Relaxed surfaces of MgV3O7 (Pnma)

Miller indices refer to the conventional cell with roughly a = 10.2 Å, b = 10.3 Å, c = 5.4 Å. A slab's termination, or an adsorbate's site, needn't be the most stable one. Unless it was free, the lattice is the bulk crystal's, which may come from another functional.

A (010) slab with H added as an adsorbate (1 H, 4 Mg, 28 O and 12 V atoms, net moment 1 μB), relaxed in r2SCAN+U with the first 13 atoms held:
45
Lattice="5.2407 0 0 0 9.9849 0 0 0 24.6322" pbc="T T F"
O 2.76 4.483 5.508
V 3.354 3.085 6.295
Mg 1.76 5.815 6.506
O 0.316 7.051 7.277
O 2.878 7.195 7.287
O 4.774 2.499 7.384
O 2.271 2.127 7.453
O 1.41 9.563 7.721
O 1.281 4.7 8.025
V 1.515 8.062 8.194
V 1.006 3.158 8.448
V 4.165 6.828 8.661
V 3.644 1.81 8.856
O 4.026 5.355 9.351
O 3.832 0.309 9.453
O 2.78 7.819 9.648
O 0.281 7.824 9.678
O 2.303 2.763 9.865
O 4.98 2.803 9.904
O 1.729 5.434 11.007
V 1.601 7.052 10.954
O 0.902 0.459 11.118
Mg 3.476 4.143 11.052
Mg 4.424 9.159 11.059
V 1.024 2.079 11.189
O 0.295 7.74 12.25
O 2.856 7.77 12.25
O 2.409 2.822 12.411
O 5.111 2.799 12.547
O 4.052 5.311 12.701
O 3.821 0.326 12.751
V 4.201 6.818 13.295
V 3.693 1.805 13.429
V 1.591 8.182 13.664
V 1.202 3.257 13.924
O 1.268 9.74 14.008
O 1.418 4.76 14.378
O 0.332 7.176 14.695
O 3.08 7.604 14.76
O 2.395 2.054 14.852
O 4.966 2.233 15.011
Mg 1.011 0.832 15.59
H 4.298 2.593 15.613
V 4.517 8.186 15.82
O 5.172 9.564 16.612

A (010) slab with H added as an adsorbate (1 H, 4 Mg, 28 O and 12 V atoms, net moment 1 μB), relaxed in r2SCAN+U with the first 13 atoms held:
45
Lattice="5.2407 0 0 0 9.9849 0 0 0 24.6322" pbc="T T F"
O 2.76 4.483 5.508
V 3.354 3.085 6.295
Mg 1.76 5.815 6.506
O 0.316 7.051 7.277
O 2.878 7.195 7.287
O 4.774 2.499 7.384
O 2.271 2.127 7.453
O 1.41 9.563 7.721
O 1.281 4.7 8.025
V 1.515 8.062 8.194
V 1.006 3.158 8.448
V 4.165 6.828 8.661
V 3.644 1.81 8.856
O 4.015 5.343 9.326
O 3.824 0.321 9.486
O 2.782 7.825 9.644
O 0.277 7.831 9.675
O 2.308 2.766 9.877
O 4.986 2.796 9.893
Mg 3.435 4.187 11.018
O 1.707 5.453 10.996
V 1.596 7.075 10.959
O 0.893 0.456 11.144
Mg 4.386 9.135 11.102
V 1.017 2.072 11.176
O 2.855 7.794 12.247
O 0.297 7.754 12.252
O 2.351 2.826 12.459
O 5.095 2.82 12.505
O 4.031 5.278 12.631
O 3.842 0.352 12.822
V 4.196 6.775 13.265
V 3.711 1.836 13.481
V 1.585 8.069 13.72
V 1.122 3.075 13.929
O 1.331 9.602 14.221
O 1.231 4.569 14.416
O 0.298 7.058 14.652
O 3.048 7.358 14.73
O 2.326 2.064 14.868
O 5.003 2.203 14.865
Mg 0.917 0.849 15.587
V 4.426 7.919 15.954
O 0.024 9.565 16.807
H 4.895 9.83 17.651

A (010) slab with H added as an adsorbate (1 H, 4 Mg, 28 O and 12 V atoms, net moment 1 μB), relaxed in r2SCAN+U with the first 13 atoms held:
45
Lattice="5.2407 0 0 0 9.9849 0 0 0 24.6322" pbc="T T F"
O 2.76 4.483 5.508
V 3.354 3.085 6.295
Mg 1.76 5.815 6.506
O 0.316 7.051 7.277
O 2.878 7.195 7.287
O 4.774 2.499 7.384
O 2.271 2.127 7.453
O 1.41 9.563 7.721
O 1.281 4.7 8.025
V 1.515 8.062 8.194
V 1.006 3.158 8.448
V 4.165 6.828 8.661
V 3.644 1.81 8.856
O 4.025 5.36 9.362
O 3.835 0.311 9.456
O 2.775 7.819 9.641
O 0.278 7.831 9.677
O 2.308 2.764 9.876
O 4.983 2.803 9.894
V 1.597 7.065 10.941
O 1.727 5.45 11.025
O 0.904 0.472 11.149
Mg 3.474 4.116 11.062
Mg 4.425 9.211 11.095
V 1.018 2.097 11.201
O 0.296 7.759 12.245
O 2.859 7.792 12.23
O 5.075 2.836 12.504
O 2.342 2.854 12.462
O 4.053 5.306 12.694
O 3.799 0.336 12.783
V 4.197 6.823 13.246
V 3.672 1.822 13.481
V 1.603 8.149 13.662
V 1.086 3.137 13.971
O 1.21 9.643 14.12
O 1.412 4.66 14.716
O 0.371 7.021 14.664
O 3.104 7.54 14.737
O 2.26 1.962 14.798
O 4.945 2.193 14.846
H 0.97 5.542 14.783
Mg 0.827 0.842 15.621
V 4.539 8.069 15.825
O 5.133 9.433 16.643

A (010) slab with H added as an adsorbate (1 H, 4 Mg, 28 O and 12 V atoms, net moment 1 μB), relaxed in r2SCAN+U with the first 13 atoms held:
45
Lattice="5.2407 0 0 0 9.9849 0 0 0 24.6322" pbc="T T F"
O 2.76 4.483 5.508
V 3.354 3.085 6.295
Mg 1.76 5.815 6.506
O 0.316 7.051 7.277
O 2.878 7.195 7.287
O 4.774 2.499 7.384
O 2.271 2.127 7.453
O 1.41 9.563 7.721
O 1.281 4.7 8.025
V 1.515 8.062 8.194
V 1.006 3.158 8.448
V 4.165 6.828 8.661
V 3.644 1.81 8.856
O 3.833 0.305 9.442
O 4.024 5.361 9.364
O 0.277 7.832 9.679
O 2.777 7.82 9.655
O 2.307 2.762 9.893
O 4.983 2.801 9.865
O 1.717 5.462 11.029
V 1.588 7.078 10.968
Mg 4.41 9.165 11.047
O 0.887 0.474 11.129
Mg 3.473 4.132 11.098
V 0.983 2.095 11.181
O 0.276 7.787 12.263
O 2.825 7.832 12.269
O 4.95 2.889 12.411
O 2.267 2.821 12.497
O 3.854 0.362 12.732
O 3.99 5.361 12.711
V 4.161 6.864 13.299
V 3.663 1.833 13.412
V 1.557 8.242 13.686
V 0.974 3.28 13.91
O 1.363 9.812 14.094
O 1.156 4.767 14.422
O 0.269 7.271 14.708
O 4.851 2.247 14.825
O 2.994 7.54 14.767
O 2.27 2.11 15.039
Mg 0.706 0.871 15.595
H 2.881 2.582 15.62
V 4.38 8.157 15.86
O 4.955 9.572 16.64

A (010) slab (4 Mg, 28 O and 12 V atoms), relaxed in r2SCAN+U with the first 13 atoms held:
44
Lattice="5.2407 0 0 0 9.9849 0 0 0 24.6322" pbc="T T F"
O 2.76 4.483 5.508
V 3.354 3.085 6.295
Mg 1.76 5.815 6.506
O 0.316 7.051 7.277
O 2.878 7.195 7.287
O 4.774 2.499 7.384
O 2.271 2.127 7.453
O 1.41 9.563 7.721
O 1.281 4.7 8.025
V 1.515 8.062 8.194
V 1.006 3.158 8.448
V 4.165 6.828 8.661
V 3.644 1.81 8.856
O 4.019 5.351 9.343
O 3.828 0.316 9.47
O 2.782 7.825 9.645
O 0.28 7.827 9.678
O 2.306 2.764 9.878
O 4.982 2.8 9.89
Mg 3.45 4.165 11.042
O 1.719 5.452 11.004
V 1.602 7.071 10.956
O 0.894 0.459 11.13
Mg 4.401 9.156 11.091
V 1.009 2.078 11.178
O 2.87 7.792 12.245
O 0.305 7.757 12.255
O 2.333 2.835 12.458
O 5.071 2.83 12.492
O 4.026 5.307 12.663
O 3.833 0.356 12.792
V 4.209 6.801 13.278
V 3.688 1.833 13.474
V 1.606 8.149 13.686
V 1.097 3.065 13.942
O 1.329 9.691 14.107
O 1.199 4.565 14.42
O 0.342 7.115 14.679
O 4.975 2.199 14.849
O 3.08 7.491 14.751
O 2.296 2.054 14.859
Mg 0.851 0.819 15.628
V 4.502 8.073 15.838
O 5.096 9.471 16.627
